Relaxed point defects in Nb4O5 (P42/nmc)

Each is one defect in a periodic cell, named by the atoms that it adds and removes. Nearby atoms may have rearranged, and its site needn't be the most stable one. Unless it was free, the lattice is the bulk crystal's, which may come from another functional.

One interstitial Cu atom (CuNb32O40), relaxed in r2SCAN with the lattice free:
73
Lattice="0 0 -9.6605 -6.6786 6.6786 4.8303 6.6788 6.6788 -4.8303" pbc="T T T"
O 6.423 6.921 -13.293
Nb 3.048 8.337 -11.845
O 3.111 3.591 -10.859
O 3.111 6.435 -10.859
Nb 5.015 6.374 -9.865
Nb 1.679 3.036 -9.444
Nb 1.679 6.99 -9.444
Nb 1.679 9.725 -9.448
O -0.231 3.103 -8.456
O 1.679 5.013 -8.457
O -0.231 6.923 -8.456
O 3.589 6.923 -8.456
O -0.255 9.784 -8.463
Nb -3.033 5.013 -7.465
Nb -0.298 5.013 -7.469
Nb 3.656 5.013 -7.469
Nb -0.401 11.692 -7.534
Nb 0.318 1.677 -7.048
Nb 0.318 8.35 -7.048
Nb 3.04 8.349 -7.048
Nb -3.631 8.367 -7.014
O 0.257 3.581 -6.054
O 3.101 3.581 -6.054
O 0.257 6.445 -6.054
O 3.101 6.445 -6.054
O -1.657 1.671 -6.041
O -3.564 3.577 -6.041
O -3.565 6.448 -6.041
O -1.657 8.355 -6.041
O 0.228 10.241 -6.041
Nb -1.645 3.644 -5.068
Nb -1.646 6.382 -5.069
Nb 5.003 6.382 -5.068
Nb -1.663 10.331 -5.035
Nb 1.679 3.055 -4.615
Nb -5 6.98 -4.618
Nb 1.679 6.971 -4.615
Nb 1.679 9.611 -4.548
O -5 5.013 -3.662
O -0.229 0.269 -3.62
O -3.065 3.105 -3.632
O -0.224 3.11 -3.626
O 1.679 5.013 -3.627
O -3.065 6.92 -3.633
O -0.224 6.916 -3.626
O 3.582 6.916 -3.626
O -3.089 9.781 -3.626
O -0.228 9.757 -3.62
O 3.587 9.757 -3.62
Nb -2.919 5.013 -2.704
Nb -0.279 5.013 -2.638
Nb 3.637 5.013 -2.638
Nb -0.288 11.692 -2.635
Nb 0.31 1.689 -2.184
Nb 0.31 8.338 -2.183
Nb -3.639 8.355 -2.218
O -1.663 1.676 -1.211
O -3.548 3.562 -1.211
O 0.247 3.591 -1.198
Cu -5 5.013 -1.212
O 0.247 6.435 -1.199
O -6.451 6.464 -1.211
O -3.549 6.464 -1.211
O -1.664 8.349 -1.211
O 0.244 10.257 -1.211
Nb -1.657 3.652 -0.205
Nb -1.658 6.373 -0.204
Nb -1.675 10.323 -0.239
Nb -4.999 7.093 0.282
O -5 5.013 1.238
O -3.093 6.947 1.211
O -3.097 9.789 1.204
O -6.436 6.449 3.619
